Relaxed structures from a DFT study of interstitial Zn at the Frank partial of interstitial type in Si (Fd-3m)

They can include metastable forms and reference structures, such as a clean host or a free molecule. Learned potentials proposed many of the starting structures, and made any amorphous part.

The defect in the dipole's cell (Si624Zn, charge +1, net moment 1 μB), relaxed in r2SCAN:
625
Lattice="20.0514 -20.3168 -0.0005 20.2121 20.3168 -0.0013 0 0 15.3992" pbc="T T T"
Si 25.357 -12.403 0.015
Si 18.651 -9.756 0.012
Si 20.899 -9.012 0.033
Si 14.135 -6.761 0.036
Si 25.549 6.849 0.004
Si 18.802 9.022 0.034
Si 21.048 9.776 0.011
Si 14.34 12.39 0.015
Si 25.371 -10.062 0.052
Si 27.657 -9.541 0.096
Si 27.653 -7.163 0.109
Si 20.921 -6.663 0.073
Si 29.926 -6.616 0.109
Si 23.2 -5.981 0.094
Si 16.37 -5.894 0.061
Si 29.949 -4.236 0.134
Si 23.24 -3.606 0.134
Si 16.382 -3.515 0.112
Si 11.8 -2.803 0.114
Si 18.66 -2.737 0.122
Si 21.045 2.752 0.123
Si 27.906 2.836 0.115
Si 23.325 3.537 0.112
Si 16.456 3.603 0.134
Si 23.333 5.924 0.058
Si 16.5 5.978 0.095
Si 9.779 6.553 0.127
Si 18.778 6.67 0.073
Si 12.045 7.13 0.114
Si 12.044 9.508 0.096
Si 14.326 10.047 0.054
Si 25.527 -2.906 0.16
Si 18.711 -0.365 0.187
Si 20.986 0.378 0.185
Si 14.17 2.891 0.163
Si 9.758 4.158 0.172
Si 25.51 -0.483 0.273
Si 14.177 0.473 0.275
Si 11.915 -0.291 0.421
Si 27.76 0.279 0.45
Si 8.293 -1.33 1.466
Si 31.353 1.382 1.479
Si 6.005 -1.13 1.591
Si 5.945 1.13 1.649
Si 33.646 1.158 1.601
Si 35.826 -1.944 1.742
Si 33.713 -1.107 1.661
Si 3.834 1.958 1.734
Si 37.794 1.984 1.733
Si 22.078 18.355 1.728
Si 19.93 19.162 1.748
Si 19.731 -19.144 1.75
Si 17.559 -15.991 1.83
Si 19.755 -15.203 1.849
Si 6.383 -4.753 1.835
Si 8.502 -3.623 1.835
Si 31.194 3.704 1.835
Si 33.319 4.811 1.829
Si 22.126 16.015 1.831
Si 24.115 -16.061 1.865
Si 26.442 -13.258 1.94
Si 13.094 -13.177 1.855
Si 19.752 -12.873 1.892
Si 15.276 -12.216 1.878
Si 21.988 -12.15 1.914
Si 15.279 -9.858 1.918
Si 10.814 -9.541 1.881
Si 17.506 -9.012 1.94
Si 10.856 -7.168 1.878
Si 33.333 -4.748 1.887
Si 35.623 -4.248 1.865
Si 26.703 3.736 1.946
Si 6.361 4.736 1.894
Si 26.701 6.143 1.925
Si 28.846 7.271 1.867
Si 22.197 9.041 1.939
Si 28.885 9.641 1.872
Si 24.421 9.91 1.915
Si 17.707 12.154 1.916
Si 24.429 12.264 1.88
Si 19.939 12.887 1.893
Si 13.255 13.242 1.939
Si 26.612 13.24 1.859
Si 19.933 15.218 1.85
Si 28.742 -10.455 2.026
Si 22.006 -9.817 1.955
Si 24.284 -9.201 1.979
Si 31.007 -7.524 2.031
Si 24.299 -6.84 2.014
Si 17.519 -6.651 1.982
Si 26.584 -6.238 2.039
Si 12.981 -6.015 1.964
Si 19.781 -5.884 2.001
Si 12.968 -3.583 2.03
Si 19.81 -3.519 2.043
Si 15.231 -2.731 2.045
Si 19.888 3.533 2.042
Si 19.92 5.897 2.001
Si 13.113 6.199 2.043
Si 22.18 6.679 1.979
Si 15.392 6.822 2.016
Si 8.695 7.485 2.037
Si 15.414 9.185 1.981
Si 17.687 9.819 1.956
Si 10.96 10.418 2.025
Si 26.615 -3.834 2.069
Si 28.927 -3.291 2.084
Si 22.097 -2.797 2.06
Si 22.12 -0.414 2.119
Si 17.573 0.424 2.119
Si 17.6 2.8 2.062
Si 24.483 2.761 2.051
Si 10.794 3.154 2.131
Si 13.074 3.795 2.078
Si 15.307 -0.337 2.172
Si 24.387 0.348 2.162
Si 28.811 -0.899 2.392
Si 10.876 0.719 2.422
Si 8.821 -0.063 3.329
Si 30.867 -0.008 3.27
Si 5.028 -1.918 3.538
Si 34.633 1.957 3.538
Si 32.558 -1.63 3.602
Si 2.872 -1.154 3.643
Si 36.788 1.174 3.65
Si 7.146 1.598 3.568
Si 20.748 -18.34 3.677
Si 36.829 -1.14 3.663
Si 2.834 1.158 3.659
Si 34.513 4.249 3.746
Si 18.917 18.357 3.677
Si 20.828 -16 3.77
Si 23.046 -15.265 3.793
Si 16.471 -15.22 3.761
Si 23.076 -12.953 3.837
Si 16.431 -12.899 3.803
Si 18.643 -12.101 3.821
Si 11.984 -10.15 3.811
Si 14.142 -9.121 3.848
Si 9.709 -6.522 3.797
Si 5.178 -4.206 3.751
Si 9.727 -4.135 3.783
Si 32.252 -3.916 3.819
Si 7.444 3.881 3.816
Si 30.063 4.449 3.77
Si 30.06 6.772 3.795
Si 32.188 7.83 3.786
Si 25.579 9.211 3.845
Si 27.742 10.275 3.809
Si 21.051 12.118 3.821
Si 27.785 12.637 3.789
Si 23.261 12.933 3.802
Si 16.616 12.957 3.838
Si 16.642 15.273 3.794
Si 23.222 15.253 3.761
Si 18.856 16.014 3.771
Si 25.357 -12.402 3.866
Si 25.371 -10.061 3.904
Si 18.643 -9.763 3.863
Si 27.657 -9.541 3.949
Si 20.889 -9.027 3.884
Si 14.146 -6.74 3.887
Si 20.903 -6.682 3.924
Si 23.179 -6.02 3.945
Si 16.379 -5.883 3.912
Si 27.937 3.443 3.906
Si 23.332 5.928 3.908
Si 16.5 5.978 3.945
Si 18.778 6.671 3.923
Si 25.559 6.821 3.881
Si 18.802 9.022 3.884
Si 12.044 9.507 3.948
Si 21.048 9.777 3.862
Si 14.326 10.046 3.904
Si 14.34 12.389 3.867
Si 27.653 -7.162 3.965
Si 29.926 -6.61 3.976
Si 29.944 -4.224 4.019
Si 23.198 -3.658 3.983
Si 16.387 -3.507 3.963
Si 25.477 -2.991 4.011
Si 11.8 -2.803 3.966
Si 18.665 -2.733 3.974
Si 18.713 -0.362 4.037
Si 20.988 0.382 4.037
Si 21.041 2.754 3.97
Si 14.169 2.893 4.013
Si 23.316 3.546 3.957
Si 16.456 3.603 3.984
Si 9.758 4.158 4.022
Si 9.779 6.553 3.978
Si 12.045 7.129 3.965
Si 25.377 -0.595 4.13
Si 14.177 0.474 4.125
Zn 29.063 1.452 4.25
Si 11.915 -0.291 4.272
Si 27.669 -0.453 4.362
Si 8.293 -1.33 5.316
Si 6.005 -1.13 5.441
Si 33.657 1.152 5.435
Si 31.352 1.378 5.357
Si 33.722 -1.113 5.533
Si 5.945 1.13 5.498
Si 19.735 -19.144 5.597
Si 35.837 -1.942 5.592
Si 3.834 1.958 5.584
Si 37.8 1.985 5.58
Si 22.078 18.355 5.577
Si 19.93 19.162 5.596
Si 24.115 -16.061 5.715
Si 17.559 -15.991 5.682
Si 19.754 -15.203 5.7
Si 13.095 -13.17 5.714
Si 19.751 -12.873 5.743
Si 15.278 -12.213 5.735
Si 10.815 -9.542 5.739
Si 10.857 -7.169 5.735
Si 6.383 -4.753 5.686
Si 35.623 -4.247 5.717
Si 8.502 -3.623 5.686
Si 31.201 3.725 5.671
Si 6.361 4.736 5.744
Si 33.329 4.819 5.684
Si 28.845 7.271 5.739
Si 28.886 9.64 5.743
Si 24.429 12.264 5.731
Si 19.939 12.888 5.742
Si 26.612 13.24 5.711
Si 19.933 15.219 5.7
Si 22.126 16.015 5.681
Si 26.442 -13.258 5.79
Si 21.986 -12.152 5.765
Si 15.279 -9.856 5.772
Si 22.005 -9.819 5.807
Si 24.281 -9.203 5.833
Si 17.507 -9.011 5.793
Si 17.52 -6.65 5.835
Si 12.982 -6.015 5.817
Si 33.335 -4.753 5.752
Si 26.705 6.131 5.836
Si 22.181 6.678 5.831
Si 22.197 9.041 5.79
Si 15.414 9.185 5.832
Si 17.687 9.818 5.806
Si 24.421 9.91 5.769
Si 17.707 12.154 5.765
Si 13.257 13.238 5.795
Si 28.742 -10.455 5.878
Si 31.01 -7.527 5.891
Si 24.297 -6.845 5.87
Si 26.58 -6.243 5.898
Si 19.781 -5.883 5.854
Si 26.606 -3.843 5.937
Si 12.969 -3.583 5.882
Si 19.811 -3.518 5.896
Si 22.098 -2.795 5.914
Si 15.231 -2.73 5.896
Si 17.601 2.8 5.912
Si 24.486 2.76 5.873
Si 19.889 3.533 5.892
Si 26.717 3.716 5.903
Si 13.074 3.795 5.928
Si 19.921 5.897 5.851
Si 13.113 6.199 5.893
Si 15.392 6.822 5.867
Si 8.695 7.484 5.888
Si 10.961 10.417 5.878
Si 28.914 -3.316 6.027
Si 22.118 -0.411 5.973
Si 15.306 -0.337 6.023
Si 17.573 0.424 5.97
Si 24.383 0.353 6.036
Si 10.794 3.154 5.981
Si 10.876 0.719 6.272
Si 28.822 -0.944 6.394
Si 8.821 -0.063 7.179
Si 30.849 0.048 7.197
Si 5.027 -1.918 7.388
Si 7.145 1.599 7.418
Si 34.627 1.953 7.392
Si 20.747 -18.341 7.526
Si 32.53 -1.604 7.45
Si 2.871 -1.153 7.492
Si 36.835 -1.14 7.516
Si 2.834 1.159 7.508
Si 36.785 1.174 7.488
Si 18.921 18.358 7.527
Si 20.828 -16 7.621
Si 23.045 -15.266 7.643
Si 16.471 -15.22 7.614
Si 7.571 -7.673 7.646
Si 5.178 -4.206 7.601
Si 9.726 -4.133 7.635
Si 29.973 4.193 7.629
Si 34.514 4.246 7.602
Si 29.996 6.587 7.643
Si 32.131 7.742 7.642
Si 16.643 15.271 7.645
Si 23.222 15.253 7.611
Si 18.856 16.015 7.62
Si 23.076 -12.954 7.687
Si 16.435 -12.898 7.656
Si 25.357 -12.404 7.717
Si 18.647 -12.096 7.673
Si 11.959 -10.211 7.663
Si 18.65 -9.756 7.715
Si 14.121 -9.151 7.7
Si 20.899 -9.013 7.735
Si 14.136 -6.761 7.738
Si 9.708 -6.519 7.651
Si 32.25 -3.897 7.671
Si 7.445 3.881 7.666
Si 18.802 9.021 7.734
Si 25.575 9.225 7.707
Si 21.048 9.777 7.712
Si 27.738 10.285 7.669
Si 21.051 12.117 7.671
Si 14.341 12.388 7.721
Si 23.26 12.932 7.653
Si 16.616 12.957 7.687
Si 25.371 -10.063 7.756
Si 27.657 -9.543 7.802
Si 27.656 -7.165 7.821
Si 20.921 -6.662 7.775
Si 29.932 -6.629 7.847
Si 23.2 -5.981 7.796
Si 16.37 -5.893 7.763
Si 23.24 -3.604 7.836
Si 16.383 -3.514 7.814
Si 11.8 -2.803 7.816
Si 18.66 -2.737 7.825
Si 21.047 2.753 7.818
Si 27.913 2.835 7.784
Si 23.329 3.536 7.802
Si 16.457 3.603 7.835
Si 23.334 5.923 7.758
Si 16.5 5.978 7.795
Si 9.78 6.553 7.828
Si 18.778 6.67 7.773
Si 25.552 6.843 7.753
Si 12.045 7.129 7.816
Si 12.045 9.508 7.801
Si 14.326 10.046 7.756
Si 29.955 -4.254 7.915
Si 25.527 -2.905 7.865
Si 18.71 -0.365 7.888
Si 20.984 0.379 7.889
Si 14.17 2.892 7.862
Si 9.758 4.158 7.872
Si 25.516 -0.481 7.976
Si 14.177 0.473 7.975
Si 11.914 -0.291 8.122
Si 27.778 0.277 8.126
Si 8.292 -1.329 9.167
Si 31.373 1.351 9.178
Si 6.004 -1.129 9.29
Si 5.944 1.131 9.348
Si 33.662 1.148 9.297
Si 19.729 -19.143 9.444
Si 35.841 -1.949 9.442
Si 33.734 -1.114 9.371
Si 3.832 1.957 9.435
Si 37.793 1.985 9.427
Si 22.077 18.358 9.427
Si 19.929 19.164 9.448
Si 17.56 -15.991 9.533
Si 6.381 -4.75 9.538
Si 8.501 -3.622 9.536
Si 31.189 3.655 9.529
Si 33.306 4.793 9.534
Si 19.933 15.219 9.549
Si 22.124 16.019 9.528
Si 24.115 -16.062 9.565
Si 19.755 -15.202 9.55
Si 26.442 -13.259 9.641
Si 13.083 -13.196 9.563
Si 19.755 -12.871 9.593
Si 15.266 -12.223 9.583
Si 21.989 -12.146 9.615
Si 15.275 -9.866 9.621
Si 10.811 -9.558 9.586
Si 17.504 -9.014 9.642
Si 10.856 -7.18 9.583
Si 33.336 -4.743 9.6
Si 35.627 -4.25 9.569
Si 6.361 4.735 9.594
Si 28.842 7.229 9.579
Si 22.196 9.038 9.64
Si 28.889 9.611 9.583
Si 24.416 9.915 9.627
Si 17.707 12.154 9.615
Si 24.426 12.269 9.586
Si 19.938 12.888 9.592
Si 13.256 13.247 9.645
Si 26.609 13.244 9.564
Si 28.744 -10.456 9.73
Si 22.011 -9.812 9.657
Si 24.287 -9.19 9.681
Si 24.308 -6.827 9.717
Si 17.52 -6.653 9.684
Si 26.589 -6.217 9.744
Si 12.979 -6.022 9.666
Si 19.782 -5.882 9.703
Si 12.967 -3.587 9.731
Si 19.813 -3.519 9.745
Si 15.229 -2.733 9.746
Si 24.478 2.749 9.736
Si 19.892 3.531 9.741
Si 26.738 3.61 9.711
Si 19.921 5.895 9.701
Si 26.724 6.059 9.655
Si 13.114 6.197 9.742
Si 22.181 6.674 9.681
Si 15.392 6.821 9.717
Si 8.696 7.484 9.739
Si 15.415 9.184 9.682
Si 17.687 9.818 9.655
Si 10.963 10.412 9.736
Si 31.013 -7.534 9.754
Si 26.624 -3.808 9.78
Si 28.903 -3.176 9.835
Si 22.101 -2.79 9.763
Si 22.127 -0.413 9.818
Si 17.572 0.423 9.82
Si 17.603 2.799 9.761
Si 10.794 3.153 9.831
Si 13.075 3.793 9.778
Si 15.306 -0.339 9.873
Si 24.393 0.35 9.871
Si 28.813 -0.728 10.134
Si 10.876 0.719 10.122
Si 8.82 -0.061 11.029
Si 30.856 0.075 11.042
Si 5.024 -1.913 11.238
Si 34.639 1.944 11.245
Si 32.529 -1.588 11.287
Si 2.868 -1.152 11.344
Si 36.794 1.173 11.344
Si 7.144 1.599 11.268
Si 20.741 -18.34 11.376
Si 36.834 -1.141 11.366
Si 2.829 1.159 11.359
Si 34.508 4.236 11.448
Si 18.92 18.357 11.379
Si 20.829 -15.999 11.47
Si 23.046 -15.264 11.492
Si 16.464 -15.222 11.462
Si 23.079 -12.951 11.536
Si 16.432 -12.9 11.503
Si 18.645 -12.096 11.521
Si 11.957 -10.218 11.511
Si 14.118 -9.155 11.548
Si 9.707 -6.526 11.497
Si 5.174 -4.2 11.451
Si 9.725 -4.137 11.483
Si 32.248 -3.878 11.516
Si 7.444 3.88 11.515
Si 29.965 4.178 11.476
Si 29.99 6.572 11.493
Si 32.124 7.734 11.489
Si 25.582 9.193 11.544
Si 27.74 10.266 11.508
Si 21.049 12.118 11.52
Si 27.784 12.63 11.488
Si 23.254 12.943 11.501
Si 16.618 12.955 11.538
Si 16.647 15.269 11.495
Si 23.218 15.26 11.46
Si 18.859 16.014 11.471
Si 25.359 -12.399 11.565
Si 25.374 -10.056 11.603
Si 18.65 -9.756 11.563
Si 27.66 -9.533 11.648
Si 20.899 -9.011 11.584
Si 14.135 -6.764 11.587
Si 20.923 -6.66 11.624
Si 23.203 -5.976 11.644
Si 16.37 -5.895 11.612
Si 23.335 5.916 11.608
Si 16.5 5.977 11.645
Si 18.777 6.67 11.622
Si 25.568 6.795 11.58
Si 18.8 9.021 11.583
Si 21.045 9.776 11.561
Si 14.327 10.047 11.605
Si 14.342 12.391 11.569
Si 27.657 -7.151 11.664
Si 29.921 -6.575 11.678
Si 29.939 -4.174 11.725
Si 23.245 -3.599 11.684
Si 16.383 -3.516 11.663
Si 25.531 -2.893 11.712
Si 11.799 -2.805 11.665
Si 18.662 -2.737 11.673
Si 18.713 -0.366 11.736
Si 20.989 0.378 11.736
Si 21.044 2.751 11.67
Si 27.899 2.83 11.655
Si 14.17 2.891 11.712
Si 23.323 3.534 11.657
Si 16.458 3.602 11.684
Si 9.758 4.157 11.722
Si 9.78 6.551 11.677
Si 12.047 7.123 11.666
Si 12.048 9.498 11.65
Si 25.519 -0.469 11.824
Si 14.176 0.472 11.825
Si 11.914 -0.293 11.971
Si 27.775 0.302 11.979
Si 8.292 -1.329 13.014
Si 31.375 1.361 13.024
Si 6.004 -1.129 13.141
Si 33.661 1.151 13.15
Si 33.723 -1.112 13.219
Si 5.942 1.131 13.198
Si 19.73 -19.144 13.299
Si 35.833 -1.946 13.29
Si 3.83 1.958 13.284
Si 37.794 1.984 13.283
Si 22.076 18.358 13.28
Si 19.927 19.163 13.3
Si 24.115 -16.062 13.414
Si 17.559 -15.991 13.379
Si 19.754 -15.201 13.398
Si 13.084 -13.194 13.408
Si 19.755 -12.871 13.441
Si 15.267 -12.222 13.43
Si 10.81 -9.558 13.433
Si 10.856 -7.18 13.43
Si 6.381 -4.75 13.382
Si 33.335 -4.74 13.441
Si 35.626 -4.248 13.414
Si 8.5 -3.622 13.383
Si 31.19 3.663 13.378
Si 6.361 4.735 13.443
Si 33.307 4.796 13.381
Si 28.842 7.23 13.427
Si 28.888 9.611 13.431
Si 24.425 12.27 13.423
Si 19.939 12.888 13.443
Si 26.609 13.244 13.404
Si 19.934 15.219 13.4
Si 22.124 16.018 13.382
Si 26.442 -13.258 13.489
Si 21.99 -12.146 13.463
Si 15.275 -9.865 13.468
Si 22.011 -9.812 13.505
Si 24.287 -9.19 13.529
Si 17.504 -9.014 13.49
Si 17.52 -6.653 13.532
Si 12.979 -6.022 13.514
Si 19.92 5.895 13.55
Si 26.724 6.062 13.511
Si 22.181 6.674 13.528
Si 22.196 9.039 13.487
Si 15.415 9.184 13.531
Si 17.688 9.818 13.507
Si 24.415 9.917 13.454
Si 17.707 12.153 13.466
Si 13.255 13.249 13.49
Si 28.743 -10.455 13.574
Si 31.01 -7.527 13.574
Si 24.308 -6.827 13.565
Si 26.589 -6.215 13.591
Si 19.782 -5.882 13.551
Si 26.624 -3.806 13.625
Si 12.967 -3.587 13.579
Si 19.814 -3.519 13.593
Si 22.102 -2.791 13.611
Si 15.229 -2.733 13.594
Si 24.476 2.749 13.592
Si 17.602 2.798 13.612
Si 19.892 3.531 13.592
Si 26.734 3.613 13.573
Si 13.075 3.793 13.628
Si 13.114 6.196 13.594
Si 15.392 6.821 13.566
Si 8.696 7.485 13.586
Si 10.962 10.417 13.571
Si 28.902 -3.166 13.683
Si 22.126 -0.413 13.669
Si 15.306 -0.339 13.722
Si 17.573 0.423 13.668
Si 24.391 0.351 13.72
Si 10.794 3.153 13.681
Si 28.805 -0.718 13.989
Si 10.876 0.719 13.971
Si 8.82 -0.063 14.878
Si 30.848 0.09 14.889
Si 5.027 -1.918 15.088
Si 32.512 -1.588 15.134
Si 7.145 1.599 15.117
Si 34.632 1.949 15.098
Si 20.744 -18.341 15.228
Si 2.871 -1.153 15.194
Si 36.827 -1.141 15.215
Si 2.832 1.159 15.21
Si 36.787 1.173 15.199
Si 18.915 18.357 15.23
Si 20.828 -16 15.319
Si 23.045 -15.265 15.341
Si 16.47 -15.22 15.309
Si 16.436 -12.898 15.349
Si 7.571 -7.673 15.334
Si 9.707 -6.518 15.342
Si 5.178 -4.206 15.3
Si 9.726 -4.132 15.33
Si 29.97 4.19 15.324
Si 34.513 4.243 15.295
Si 29.995 6.586 15.342
Si 32.13 7.742 15.334
Si 27.738 10.285 15.347
Si 23.261 12.932 15.35
Si 16.643 15.271 15.343
Si 23.222 15.252 15.31
Si 18.856 16.014 15.321
Si 23.076 -12.953 15.385
Si 18.648 -12.096 15.369
Si 11.959 -10.211 15.359
Si 14.12 -9.152 15.396
Si 32.25 -3.885 15.361
Si 7.445 3.881 15.365
Si 25.572 9.229 15.378
Si 21.051 12.117 15.37
Si 16.616 12.957 15.388
